Relaxed point defects in La2NHCl2 (Ibam)

Each is one defect in a periodic cell, named by the atoms that it adds and removes. Nearby atoms may have rearranged, and its site needn't be the most stable one. Unless it was free, the lattice is the bulk crystal's, which may come from another functional.

Se in place of one Cl atom (Cl55H28La56N28Se, charge -1), relaxed in r2SCAN:
168
Lattice="0 -13.9858 -5.9297 14.4782 6.9929 -2.9649 11.5826 0 11.8594" pbc="T T T"
H 11.576 -7 -7.399
N 14.481 -6.974 -7.404
Cl 4.247 -11.489 -5.93
Cl 7.085 -9.548 -5.928
La 9.946 -8.278 -5.93
La 13.217 -5.711 -5.921
Cl 10.287 -4.457 -5.926
Cl 13.175 -2.564 -5.91
Cl 16.106 -4.489 -5.848
H 5.805 -6.996 -4.426
N 8.687 -7.001 -4.446
H 11.581 -6.998 -4.443
N 14.474 -7.004 -4.44
H 17.38 -7.009 -4.437
N 11.585 -0.006 -4.444
H 14.472 -0.007 -4.448
La 4.534 -12.713 -2.965
Cl 7.408 -11.454 -2.967
Cl 4.515 -9.553 -2.96
Cl 10.298 -9.551 -2.968
La 1.624 -8.298 -3.014
La 7.421 -8.281 -2.964
La 13.217 -8.283 -2.961
La 4.161 -5.711 -2.964
La 9.947 -5.72 -2.965
La 15.741 -5.723 -2.955
Cl 12.866 -4.457 -2.956
Cl 18.66 -4.459 -2.96
Cl 7.087 -4.444 -2.963
Cl 9.979 -2.553 -2.964
Cl 15.76 -2.547 -2.957
La 7.061 -1.291 -2.969
La 12.85 -1.289 -2.971
La 10.328 1.276 -2.971
La 16.115 1.269 -2.981
Cl 13.193 2.55 -2.962
La 13.225 5.741 -2.961
N 2.904 -6.997 -1.477
H 5.799 -6.999 -1.477
N 8.687 -7 -1.484
H 11.577 -7.004 -1.482
N 14.476 -7.008 -1.479
H 17.375 -7.004 -1.479
N 20.268 -7.002 -1.481
N 5.804 -0.016 -1.487
H 8.695 -0.01 -1.488
N 11.588 -0.005 -1.484
H 14.478 -0.005 -1.484
N 17.373 -0.005 -1.482
La 7.053 -12.715 0.001
Cl 9.97 -11.455 -0.013
Cl 7.078 -9.553 -0.006
Cl 12.86 -9.55 -0.009
La 4.153 -8.277 -0.014
La 9.947 -8.284 0
La 15.731 -8.285 0.017
La 7.425 -5.719 -0.001
La 13.217 -5.734 0.015
La 19.003 -5.721 0.002
Cl 10.297 -4.451 -0.004
Cl 16.089 -4.45 -0.01
Cl 21.868 -4.457 -0.003
Cl 4.507 -4.439 0.012
Cl 7.41 -2.553 -0.001
Cl 13.196 -2.55 -0.006
Cl 18.982 -2.554 0.001
Cl 1.607 -2.539 0.007
La 4.527 -1.28 -0.002
La 10.329 -1.289 -0.007
La 16.114 -1.287 -0.008
La 7.061 1.265 -0.001
La 12.847 1.276 -0.005
La 18.635 1.274 -0.006
Cl 9.977 2.537 -0.001
Cl 15.762 2.543 -0.001
Cl 12.87 4.443 -0.002
La 15.741 5.723 -0.003
H 5.792 -6.998 1.48
N 8.683 -7.001 1.475
H 11.573 -7.006 1.482
N 14.484 -7.005 1.48
H 17.38 -7.005 1.479
N 20.264 -7.003 1.482
H 23.158 -7.001 1.473
H 2.905 0.007 1.488
N 5.801 -0.019 1.485
H 8.693 -0.013 1.483
N 11.587 -0.009 1.478
H 14.48 -0.005 1.478
N 17.374 -0.005 1.479
H 20.269 -0.008 1.478
Cl 13.21 -11.486 2.886
Cl 10.277 -9.559 2.94
Cl 12.864 -4.438 2.95
La 10.321 -12.706 2.962
Cl 16.097 -9.557 2.963
La 7.429 -8.281 2.965
La 13.206 -8.302 3.016
La 19 -8.282 2.969
La 9.951 -5.72 2.964
La 15.741 -5.716 2.964
La 21.522 -5.717 2.968
Cl 7.073 -4.451 2.961
Cl 24.369 -4.495 2.964
Cl 18.664 -4.448 2.961
Cl 4.179 -2.551 2.968
Cl 9.969 -2.55 2.958
Cl 15.765 -2.545 2.956
Cl 21.543 -2.544 2.964
La 7.055 -1.294 2.967
La 12.848 -1.292 2.961
La 18.637 -1.289 2.959
La 10.323 1.268 2.961
La 16.115 1.275 2.961
La 21.918 1.26 2.963
Cl 13.196 2.534 2.96
Cl 18.987 2.536 2.964
Cl 16.092 4.435 2.963
La 19.007 5.703 2.968
N 8.687 -7.003 4.437
H 11.56 -6.964 4.401
N 14.501 -6.956 4.436
H 17.385 -6.997 4.428
N 20.264 -7.002 4.45
N 5.793 -0.01 4.45
H 8.687 -0.012 4.446
N 11.583 -0.013 4.44
H 14.48 -0.012 4.442
N 17.376 -0.008 4.443
H 20.271 -0.009 4.445
N 23.168 -0.008 4.453
La 12.858 -12.647 5.931
Se 12.873 -9.511 5.93
La 9.985 -8.309 5.928
La 15.703 -8.3 5.931
La 13.202 -5.756 5.93
La 18.996 -5.725 5.932
Cl 10.283 -4.441 5.927
Cl 16.105 -4.427 5.929
Cl 7.399 -2.554 5.932
Cl 13.192 -2.558 5.926
Cl 18.993 -2.548 5.924
La 10.322 -1.291 5.929
La 16.114 -1.292 5.926
La 21.912 -1.287 5.925
La 12.849 1.268 5.927
La 18.64 1.269 5.925
La 24.433 1.276 5.926
Cl 15.766 2.531 5.924
Cl 21.552 2.541 5.931
Cl 18.658 4.433 5.93
La 21.53 5.704 5.935
N 14.503 -6.954 7.426
H 8.685 -0.007 7.41
N 11.578 -0.013 7.405
H 14.485 -0.018 7.401
N 17.38 -0.01 7.408
H 20.274 -0.007 7.41
H 11.563 -6.963 7.457
Cl 12.868 -4.429 8.909
Cl 9.969 -2.544 8.897
Cl 15.767 -2.542 8.898
La 12.846 -1.272 8.902
La 16.118 1.271 8.892
Cl 18.992 2.534 8.893
Cl 21.882 4.442 8.896
N 11.584 0.017 10.373
H 14.487 0.006 10.372

S in place of one Cl atom (Cl19H10La20N10S, charge +1), loosely relaxed in r2SCAN:
60
Lattice="8.6869 -6.9929 2.9649 8.6869 6.9929 2.9649 -2.8956 -6.9929 8.8946" pbc="T T T"
H 2.92 0.045 1.463
Cl 4.152 -2.524 2.941
La 1.283 -1.225 2.907
Cl 7.444 2.519 2.927
Cl 6.991 -4.468 2.969
La 6.994 -1.392 3.029
La 4.556 1.277 2.955
La 7.42 5.763 2.955
N 8.679 -6.931 4.438
H 2.85 0.021 4.443
N 5.752 -0.024 4.447
N 11.581 0.077 4.443
H 8.666 0.089 4.486
Cl -1.302 -4.508 5.835
La 1.578 -5.73 5.879
La 7.381 -5.707 5.915
Cl 4.45 -4.433 5.91
Cl 1.568 -2.534 5.946
Cl 13.193 -2.548 5.896
La 4.465 -1.272 5.935
La 10.261 -1.302 5.862
La 7.009 1.271 5.924
Cl 10.279 -4.457 5.969
Cl 7.35 -2.564 5.966
La 12.846 1.283 5.978
Cl 9.961 2.605 5.956
H -0.031 -6.96 7.41
N 2.852 -6.982 7.383
H 5.762 -7.021 7.437
N 8.65 -7.021 7.404
N 5.729 0 7.404
H 8.649 -0.019 7.368
N 11.543 -0.023 7.39
H 14.449 -0.009 7.435
La 7.424 -8.478 8.701
La 4.059 -5.642 8.799
Cl 15.739 -2.552 8.824
Cl 4.505 -9.535 8.86
La 1.634 -8.255 8.881
La 9.859 -5.716 8.865
Cl 1.264 -4.451 8.885
Cl 6.973 -4.472 8.949
Cl 12.795 -4.459 8.86
Cl 9.901 -2.552 8.888
Cl 4.116 -2.502 8.899
La 7.013 -1.253 8.895
La 12.785 -1.304 8.862
N 2.998 -6.991 10.356
N 8.49 -6.973 10.362
H 11.454 -6.996 10.382
N 5.76 0.051 10.366
H 7.866 -7.617 10.894
S 6.99 -9.343 11.747
La 7.005 -12.571 11.828
La 13.166 -5.699 11.84
Cl 10.256 -4.431 11.832
La 9.916 -8.321 11.941
Cl 7.394 -2.482 11.877
La 7.444 -5.527 12.048
H 11.54 -6.995 13.346

S in place of one Cl atom (Cl19H10La20N10S, charge +3), loosely relaxed in r2SCAN:
60
Lattice="8.6869 -6.9929 2.9649 8.6869 6.9929 2.9649 -2.8956 -6.9929 8.8946" pbc="T T T"
H 2.895 -0.015 1.505
Cl 4.226 -2.586 2.918
La 7.036 -1.206 2.945
Cl 7.279 -4.324 2.977
La 1.297 -1.292 2.979
La 4.502 1.302 2.957
Cl 7.35 2.584 2.957
La 7.444 5.7 3.005
N 11.421 -0.258 4.283
N 5.783 0.024 4.434
N 8.687 -7.005 4.497
H 2.864 0.014 4.465
H 8.652 0.107 4.505
Cl 4.518 -4.511 5.807
La 1.621 -5.685 5.932
La 7.426 -5.687 5.914
Cl 10.266 -4.431 5.899
Cl 13.211 -2.521 5.88
La 4.576 -1.293 5.896
La 12.812 1.223 5.903
Cl 9.995 2.545 5.866
Cl 1.667 -2.539 5.952
Cl 7.373 -2.549 5.986
La 7.006 1.322 5.951
Cl -1.296 -4.377 6.079
La 10.184 -1.366 6.114
N 11.543 -0.015 7.317
H 14.458 0.024 7.347
H 0.006 -6.982 7.412
N 2.876 -6.999 7.359
H 5.78 -7.008 7.351
N 5.786 0.028 7.429
N 8.673 -7.006 7.502
H 8.671 0.022 7.456
La 7.298 -8.348 8.717
La 4.146 -5.733 8.847
Cl 4.359 -2.655 8.839
Cl 4.448 -9.542 8.853
La 1.629 -8.294 8.887
La 9.941 -5.777 8.93
Cl 12.796 -4.46 8.869
Cl 1.241 -4.428 8.877
Cl 9.967 -2.59 8.91
Cl 15.751 -2.55 8.903
La 7.061 -1.267 8.911
La 12.821 -1.31 8.879
Cl 7.142 -4.501 8.988
H 5.766 -6.909 10.321
N 2.877 -6.97 10.351
H 11.585 -7.045 10.386
N 5.778 -0.008 10.4
N 8.537 -7.299 10.568
La 7.059 -12.759 11.875
La 10.408 -8.51 11.863
S 7.82 -8.076 11.884
La 13.244 -5.679 11.878
La 7.182 -5.472 11.859
Cl 10.163 -4.604 11.857
Cl 7.399 -2.496 11.882
H 11.594 -7.018 13.344

S in place of one Cl atom (Cl19H10La20N10S, atomic moments summing to 0.4 μB), relaxed in r2SCAN:
60
Lattice="8.6869 -6.9929 2.9649 8.6869 6.9929 2.9649 -2.8956 -6.9929 8.8946" pbc="T T T"
H 2.878 0.039 1.465
Cl 4.136 -2.524 2.937
La 1.249 -1.235 2.93
La 4.538 1.261 2.945
Cl 6.991 -4.45 2.956
La 7.076 -1.329 2.973
Cl 7.385 2.567 2.967
N 8.667 -6.93 4.441
H 2.849 0.009 4.446
N 5.773 -0.012 4.442
N 11.565 0.063 4.438
H 8.659 0.08 4.476
Cl -1.311 -4.482 5.844
La 1.602 -5.716 5.905
La 7.382 -5.69 5.917
Cl 4.47 -4.433 5.921
Cl 1.576 -2.534 5.936
Cl 7.367 -2.549 5.945
Cl 13.171 -2.539 5.901
La 4.495 -1.281 5.91
La 10.263 -1.299 5.86
La 16.1 -1.22 5.923
La 7.01 1.281 5.923
La 12.814 1.3 5.944
Cl 9.936 2.595 5.931
Cl 10.277 -4.471 5.998
H -0.033 -6.955 7.405
N 2.866 -6.993 7.387
H 5.756 -7.016 7.383
N 8.633 -7.007 7.409
N 5.737 -0.001 7.403
H 8.649 -0.003 7.377
N 11.545 -0.001 7.391
H 14.446 0.007 7.416
La 7.343 -8.419 8.748
Cl 4.464 -9.563 8.847
Cl 15.722 -2.536 8.85
La 1.614 -8.253 8.885
La 4.126 -5.701 8.858
La 9.87 -5.736 8.878
Cl 1.292 -4.462 8.895
Cl 12.802 -4.463 8.861
Cl 7.036 -4.432 8.919
Cl 4.142 -2.517 8.908
Cl 9.92 -2.544 8.882
La 12.782 -1.296 8.858
La 7.026 -1.239 8.896
N 2.915 -7 10.355
N 8.557 -7.002 10.374
H 11.49 -7.005 10.379
N 5.762 0.056 10.367
H 7.897 -7.635 10.897
La 7.018 -12.572 11.841
S 7.063 -9.428 11.817
La 13.161 -5.709 11.838
Cl 10.238 -4.438 11.815
La 9.922 -8.339 11.938
Cl 7.365 -2.501 11.872
La 7.375 -5.574 11.984
H 11.544 -6.99 13.351

S in place of one Cl atom (Cl19H10La20N10S, charge +2, atomic moments summing to 0.7 μB), loosely relaxed in r2SCAN:
60
Lattice="8.6869 -6.9929 2.9649 8.6869 6.9929 2.9649 -2.8956 -6.9929 8.8946" pbc="T T T"
H 2.904 -0.005 1.493
La 1.297 -1.309 2.947
La 4.527 1.325 2.948
Cl 7.411 2.561 2.939
Cl 7.266 -4.336 2.979
Cl 4.249 -2.57 2.95
La 7.07 -1.187 2.978
La 7.442 5.668 2.977
N 11.293 -0.426 4.241
H 2.89 0.027 4.416
N 5.787 0.052 4.444
N 8.69 -7.026 4.457
H 8.617 0.115 4.55
Cl 4.509 -4.504 5.811
La 7.427 -5.712 5.901
Cl 10.266 -4.443 5.91
Cl 1.645 -2.547 5.909
Cl 13.215 -2.515 5.912
La 4.558 -1.256 5.897
Cl 10.035 2.503 5.857
La 1.62 -5.69 5.957
Cl 7.346 -2.549 5.978
La 12.815 1.225 5.972
La 7.035 1.338 5.954
Cl -1.3 -4.368 6.09
La 10.158 -1.397 6.146
N 11.562 -0.011 7.345
H 0.004 -6.995 7.418
N 2.883 -6.992 7.384
H 5.793 -7.002 7.369
N 8.701 -6.996 7.417
N 5.79 0.044 7.426
H 14.468 0.007 7.367
H 8.669 0.019 7.495
La 7.407 -8.273 8.812
La 9.968 -5.699 8.837
Cl 4.246 -2.585 8.825
Cl 4.481 -9.524 8.885
La 1.641 -8.283 8.92
La -1.626 -5.771 8.904
La 4.156 -5.696 8.861
Cl 7.1 -4.466 8.904
Cl 1.253 -4.409 8.865
Cl 12.833 -4.42 8.88
Cl 15.779 -2.546 8.928
La 7.033 -1.28 8.909
La 12.848 -1.297 8.917
Cl 9.971 -2.572 8.954
N 8.729 -7.01 10.331
H 11.604 -6.987 10.333
H 5.781 -6.903 10.282
N 2.896 -6.952 10.361
N 5.767 -0.013 10.388
La 10.212 -8.379 11.757
La 7.297 -5.67 11.799
La 13.231 -5.679 11.873
Cl 10.202 -4.609 11.946
Cl 7.419 -2.555 11.855
S 7.505 -8.53 12.165
H 11.536 -7.009 13.364

S in place of one Cl atom (Cl55H28La56N28S, charge -1), relaxed in r2SCAN:
168
Lattice="0 -13.9858 -5.9297 14.4782 6.9929 -2.9649 11.5826 0 11.8594" pbc="T T T"
H 11.58 -6.986 -7.403
N 14.486 -6.943 -7.409
Cl 4.228 -11.481 -5.931
Cl 7.08 -9.548 -5.93
La 9.95 -8.275 -5.931
La 13.216 -5.699 -5.919
Cl 10.288 -4.455 -5.926
Cl 16.108 -4.472 -5.865
Cl 13.184 -2.563 -5.916
H 14.475 -0.01 -4.458
H 5.795 -7.002 -4.428
N 8.686 -7.001 -4.447
H 11.581 -6.995 -4.445
N 14.478 -6.994 -4.441
H 17.382 -6.999 -4.44
N 11.591 -0.004 -4.445
La 4.536 -12.708 -2.964
Cl 7.41 -11.45 -2.966
Cl 4.514 -9.554 -2.965
Cl 10.302 -9.548 -2.971
La 1.619 -8.308 -3.037
La 7.419 -8.281 -2.969
La 13.22 -8.278 -2.964
La 4.156 -5.716 -2.967
La 9.946 -5.718 -2.964
La 15.741 -5.72 -2.951
Cl 12.865 -4.454 -2.954
Cl 18.661 -4.459 -2.961
Cl 7.085 -4.444 -2.964
Cl 15.759 -2.551 -2.956
Cl 9.979 -2.549 -2.964
La 7.061 -1.287 -2.97
La 12.852 -1.287 -2.971
La 10.334 1.278 -2.971
La 16.114 1.265 -2.988
Cl 13.196 2.553 -2.964
La 13.24 5.762 -2.963
N 2.898 -7.005 -1.485
H 5.796 -7.001 -1.479
N 8.686 -7 -1.485
H 11.578 -7.004 -1.482
N 14.477 -7.007 -1.476
H 17.377 -7.003 -1.477
N 20.271 -7 -1.48
N 5.805 -0.007 -1.487
H 8.697 -0.006 -1.487
N 11.591 -0.003 -1.484
H 14.48 -0.005 -1.486
N 17.374 -0.006 -1.486
La 7.054 -12.713 0.001
Cl 9.969 -11.449 -0.014
Cl 7.077 -9.551 -0.007
Cl 12.86 -9.551 -0.01
La 4.148 -8.281 -0.02
La 9.949 -8.282 0
La 15.729 -8.288 0.021
La 7.424 -5.723 -0.001
La 13.215 -5.742 0.023
La 19.004 -5.72 0.003
Cl 16.088 -4.453 -0.003
Cl 21.873 -4.454 -0.003
Cl 4.502 -4.437 0.006
Cl 10.296 -4.45 -0.002
Cl 13.197 -2.55 -0.004
Cl 18.984 -2.554 0.001
Cl 1.604 -2.531 0.005
Cl 7.407 -2.55 0
La 4.521 -1.265 -0.003
La 10.331 -1.286 -0.006
La 16.117 -1.287 -0.008
La 7.063 1.273 -0.002
La 12.852 1.28 -0.007
La 18.637 1.275 -0.012
Cl 9.983 2.543 -0.003
Cl 15.768 2.549 -0.006
Cl 12.879 4.456 -0.008
La 15.746 5.746 -0.015
H 5.793 -7 1.479
N 8.687 -7.002 1.476
H 11.575 -7.01 1.492
N 14.48 -7.014 1.488
H 17.38 -7.007 1.48
N 20.266 -6.999 1.483
H 23.164 -6.985 1.476
H 2.903 0.029 1.482
N 5.802 -0.01 1.483
H 8.695 -0.008 1.48
N 11.591 -0.004 1.477
H 14.485 -0.003 1.477
N 17.38 -0.004 1.476
H 20.278 -0.009 1.476
Cl 13.214 -11.466 2.903
Cl 10.287 -9.558 2.948
La 10.323 -12.692 2.958
Cl 16.099 -9.556 2.967
La 7.439 -8.283 2.971
La 13.201 -8.313 3.043
La 19.002 -8.283 2.971
La 9.958 -5.72 2.963
La 15.738 -5.723 2.968
La 21.521 -5.712 2.969
Cl 7.079 -4.452 2.962
Cl 24.386 -4.465 2.965
Cl 12.868 -4.434 2.953
Cl 18.663 -4.448 2.962
Cl 4.183 -2.545 2.963
Cl 9.974 -2.546 2.96
Cl 15.767 -2.543 2.957
Cl 21.549 -2.541 2.964
La 7.056 -1.291 2.965
La 12.851 -1.288 2.96
La 18.642 -1.289 2.957
La 10.326 1.272 2.961
La 16.123 1.278 2.956
La 21.937 1.251 2.961
Cl 13.201 2.538 2.955
Cl 18.996 2.538 2.961
Cl 16.097 4.44 2.959
La 19.01 5.705 2.967
N 8.708 -7.009 4.439
H 11.57 -6.959 4.411
N 14.492 -6.958 4.441
H 17.378 -7.003 4.43
N 20.265 -7 4.45
N 5.796 -0.007 4.449
H 8.691 -0.008 4.445
N 11.588 -0.006 4.441
H 14.485 -0.005 4.44
N 17.382 -0.005 4.44
H 20.282 -0.009 4.444
N 23.189 -0.012 4.452
La 12.847 -12.573 5.931
S 12.88 -9.468 5.932
La 10.03 -8.311 5.93
La 15.664 -8.324 5.932
La 13.208 -5.737 5.931
La 18.988 -5.731 5.932
Cl 10.291 -4.435 5.93
Cl 16.099 -4.423 5.93
Cl 7.406 -2.55 5.933
Cl 13.196 -2.545 5.929
Cl 18.995 -2.548 5.923
La 10.328 -1.283 5.932
La 16.118 -1.287 5.925
La 21.924 -1.287 5.92
La 12.852 1.277 5.924
La 18.647 1.271 5.923
La 24.441 1.28 5.927
Cl 15.769 2.533 5.923
Cl 21.564 2.543 5.93
Cl 18.664 4.434 5.93
La 21.534 5.71 5.937
N 14.492 -6.955 7.422
H 8.688 -0.001 7.411
N 11.585 0.002 7.406
H 14.488 -0.004 7.402
N 17.384 -0.005 7.406
H 20.28 -0.004 7.408
H 11.573 -6.956 7.45
Cl 12.873 -4.42 8.908
Cl 9.98 -2.53 8.902
Cl 15.769 -2.534 8.9
La 12.853 -1.248 8.912
La 16.122 1.278 8.891
Cl 18.998 2.537 8.89
Cl 21.891 4.45 8.894
N 11.591 0.049 10.375
H 14.486 0.029 10.376

P in place of one Cl atom (Cl19H10La20N10P, charge -2), loosely relaxed in r2SCAN:
60
Lattice="8.6869 -6.9929 2.9649 8.6869 6.9929 2.9649 -2.8956 -6.9929 8.8946" pbc="T T T"
H 2.913 0.037 1.478
Cl 6.973 -4.463 2.968
Cl 4.148 -2.519 2.972
La 7.143 -1.37 2.968
La 1.259 -1.223 2.956
La 4.577 1.245 2.956
Cl 7.396 2.552 2.963
La 7.456 5.8 2.963
N 8.692 -6.91 4.449
H 2.921 -0.003 4.449
H 5.797 -6.983 4.471
N 5.808 -0.011 4.459
H 8.646 0.051 4.537
N 11.626 0.057 4.47
Cl -1.264 -4.474 5.83
La 10.309 -1.353 5.818
La 1.647 -5.73 5.897
Cl 1.635 -2.557 5.917
Cl 13.233 -2.549 5.937
La 4.543 -1.274 5.927
La 7.069 1.275 5.925
La 12.827 1.299 5.925
Cl 9.96 2.577 5.922
La 7.426 -5.706 5.97
Cl 10.349 -4.478 6.02
Cl 4.501 -4.43 5.96
Cl 7.387 -2.565 5.978
N 2.897 -7.004 7.401
H 5.781 -6.996 7.41
N 8.7 -6.988 7.408
H 0.005 -6.943 7.408
N 5.79 0.008 7.418
H 8.685 -0.005 7.403
N 11.596 -0.003 7.415
Cl 4.493 -9.559 8.86
La 1.621 -8.246 8.897
La 4.168 -5.727 8.889
La 9.96 -5.712 8.905
Cl 1.363 -4.484 8.885
Cl 7.077 -4.421 8.905
Cl 12.884 -4.433 8.877
Cl 4.195 -2.522 8.917
Cl 9.96 -2.525 8.897
Cl 15.772 -2.521 8.857
La 12.843 -1.276 8.868
La 7.045 -1.231 8.926
La 7.421 -8.336 8.991
H 11.611 -6.981 10.341
H 5.751 -6.95 10.273
N 2.922 -7.016 10.36
N 8.735 -6.938 10.354
N 5.802 0.094 10.377
P 7.083 -9.383 11.849
La 13.186 -5.709 11.845
La 7.054 -12.492 11.879
La 9.868 -8.335 11.861
La 7.395 -5.828 11.857
Cl 10.299 -4.39 11.855
Cl 7.368 -2.527 11.858
H 11.607 -6.967 13.365

P in place of one Cl atom (Cl19H10La20N10P), loosely relaxed in r2SCAN:
60
Lattice="8.6869 -6.9929 2.9649 8.6869 6.9929 2.9649 -2.8956 -6.9929 8.8946" pbc="T T T"
H 2.893 -0.003 1.489
Cl 4.221 -2.536 2.926
La 7.132 -1.202 2.905
Cl 7.252 -4.32 2.964
La 1.298 -1.285 2.959
La 4.523 1.271 2.965
Cl 7.4 2.536 2.972
La 7.476 5.714 2.988
N 5.796 0.01 4.445
H 5.841 -6.958 4.452
N 8.72 -6.972 4.463
H 2.857 -0.007 4.457
N 11.715 0.121 4.542
H 8.677 0.131 4.594
La 1.634 -5.68 5.926
La 7.459 -5.676 5.93
Cl -1.314 -4.469 5.907
Cl 10.296 -4.405 5.856
Cl 1.657 -2.515 5.914
Cl 7.44 -2.517 5.938
La 4.564 -1.293 5.904
La 10.356 -1.221 5.896
La 7.034 1.294 5.946
Cl 4.555 -4.414 5.95
Cl 13.217 -2.548 5.974
La 12.909 1.353 5.983
Cl 9.961 2.601 5.955
H 5.753 -6.984 7.321
H 0.002 -6.97 7.408
N 2.868 -6.982 7.399
N 8.678 -7.007 7.44
N 5.785 -0.023 7.427
H 8.693 0.024 7.426
N 11.599 0.049 7.433
La 7.217 -8.428 8.698
Cl 4.396 -9.595 8.84
Cl 15.728 -2.559 8.834
La 1.625 -8.268 8.879
La 4.132 -5.672 8.863
Cl 12.78 -4.511 8.891
Cl 1.276 -4.422 8.911
Cl 4.246 -2.553 8.933
Cl 9.975 -2.573 8.854
La 7.088 -1.283 8.902
La 12.793 -1.282 8.875
La 9.848 -5.917 8.994
Cl 7.134 -4.491 8.951
H 5.664 -6.921 10.15
H 11.526 -7.06 10.428
N 2.875 -6.972 10.353
N 5.822 0.009 10.391
N 8.394 -7.43 10.569
P 7.37 -8.659 11.474
Cl 10.243 -4.53 11.782
La 7.081 -12.686 11.853
La 13.218 -5.739 11.86
Cl 7.41 -2.553 11.884
La 10.094 -8.34 12.041
La 7.356 -5.776 11.984
H 11.674 -6.955 13.444

P in place of one Cl atom (Cl19H10La20N10P, charge +2), loosely relaxed in r2SCAN:
60
Lattice="8.6869 -6.9929 2.9649 8.6869 6.9929 2.9649 -2.8956 -6.9929 8.8946" pbc="T T T"
H 2.899 -0.006 1.508
Cl 4.234 -2.578 2.924
Cl 7.283 -4.321 2.971
La 1.294 -1.289 2.983
La 7.094 -1.19 2.952
La 4.515 1.291 2.958
Cl 7.358 2.589 2.959
La 7.45 5.706 3.003
N 11.416 -0.259 4.286
N 5.793 0.028 4.442
N 8.692 -6.999 4.49
H 2.864 0.009 4.468
H 8.634 0.145 4.549
Cl 4.514 -4.512 5.816
La 1.624 -5.695 5.924
La 7.418 -5.702 5.92
Cl 10.268 -4.442 5.896
Cl 1.667 -2.538 5.947
Cl 13.215 -2.531 5.898
La 4.58 -1.294 5.897
La 12.776 1.183 5.87
Cl 9.996 2.561 5.885
Cl 7.371 -2.556 5.978
La 7.015 1.327 5.957
Cl -1.294 -4.391 6.052
La 10.186 -1.369 6.05
N 11.53 -0.029 7.327
H 14.458 0.016 7.349
H 0.01 -6.983 7.414
N 2.873 -7.006 7.36
H 5.773 -7.014 7.355
N 5.787 0.022 7.431
N 8.664 -7.014 7.485
H 8.677 0.017 7.451
La 7.3 -8.341 8.762
La 4.144 -5.718 8.836
Cl 4.353 -2.64 8.847
Cl 4.449 -9.546 8.86
La 1.635 -8.284 8.9
Cl 12.794 -4.463 8.878
Cl 1.274 -4.441 8.876
Cl 9.968 -2.594 8.906
Cl 15.747 -2.549 8.906
La 7.069 -1.263 8.911
La 12.814 -1.309 8.874
La 9.902 -5.821 8.978
Cl 7.14 -4.476 8.962
H 5.742 -6.875 10.269
N 2.894 -6.969 10.354
H 11.596 -7.038 10.387
N 5.785 0.001 10.4
N 8.532 -7.267 10.547
La 7.067 -12.738 11.878
La 10.371 -8.48 11.867
P 7.753 -8.143 11.865
La 13.241 -5.685 11.876
La 7.204 -5.515 11.856
Cl 10.186 -4.583 11.867
Cl 7.409 -2.487 11.881
H 11.6 -7.013 13.354

P in place of one Cl atom (Cl19H10La20N10P, charge +4), loosely relaxed in r2SCAN:
60
Lattice="8.6869 -6.9929 2.9649 8.6869 6.9929 2.9649 -2.8956 -6.9929 8.8946" pbc="T T T"
H 2.89 0.011 1.508
Cl 4.17 -2.621 2.874
La 6.967 -1.314 2.869
Cl 7.157 -4.417 2.975
La 1.294 -1.297 2.968
La 4.552 1.3 2.959
Cl 7.44 2.569 2.979
La 7.431 5.707 3.012
H 9.042 -0.187 3.491
H 5.777 -6.974 4.441
N 11.342 -0.306 4.427
H 2.936 0.001 4.432
N 5.878 -0.009 4.44
N 8.69 -7 4.508
Cl 9.939 2.389 5.73
Cl 4.529 -4.472 5.839
La 7.422 -5.682 5.913
Cl 13.244 -2.503 5.877
La 4.597 -1.316 5.898
La 1.631 -5.664 5.967
Cl 10.33 -4.509 6.002
Cl -1.321 -4.391 6.05
Cl 1.635 -2.481 5.984
Cl 7.47 -2.524 5.968
La 12.784 1.189 5.957
La 6.979 1.334 5.991
La 10.31 -1.524 6.31
H 0.003 -6.958 7.414
H 5.788 -6.968 7.385
N 2.88 -6.948 7.407
N 5.774 0.025 7.425
N 11.579 -0.029 7.427
N 8.718 -6.981 7.528
H 8.702 -0.014 7.47
La 7.29 -8.37 8.728
Cl 4.413 -9.563 8.848
La 10.078 -5.696 8.752
Cl 12.879 -4.441 8.841
La 1.603 -8.236 8.891
La 4.141 -5.669 8.873
Cl 7.198 -4.491 8.945
Cl 1.199 -4.353 8.908
Cl 4.285 -2.597 8.87
Cl 15.786 -2.54 8.905
La 7.053 -1.25 8.921
Cl 10.019 -2.611 9.03
La 12.877 -1.261 8.964
H 5.723 -6.898 10.247
H 11.556 -7.049 10.348
N 2.868 -6.958 10.359
N 5.773 -0.004 10.405
N 8.128 -7.637 10.826
La 7.297 -5.344 11.702
Cl 10.158 -4.765 11.753
La 7.039 -12.733 11.882
La 10.3 -8.445 11.861
La 13.222 -5.7 11.894
Cl 7.424 -2.448 11.861
P 7.459 -8.096 12.252
H 11.556 -7.033 13.346
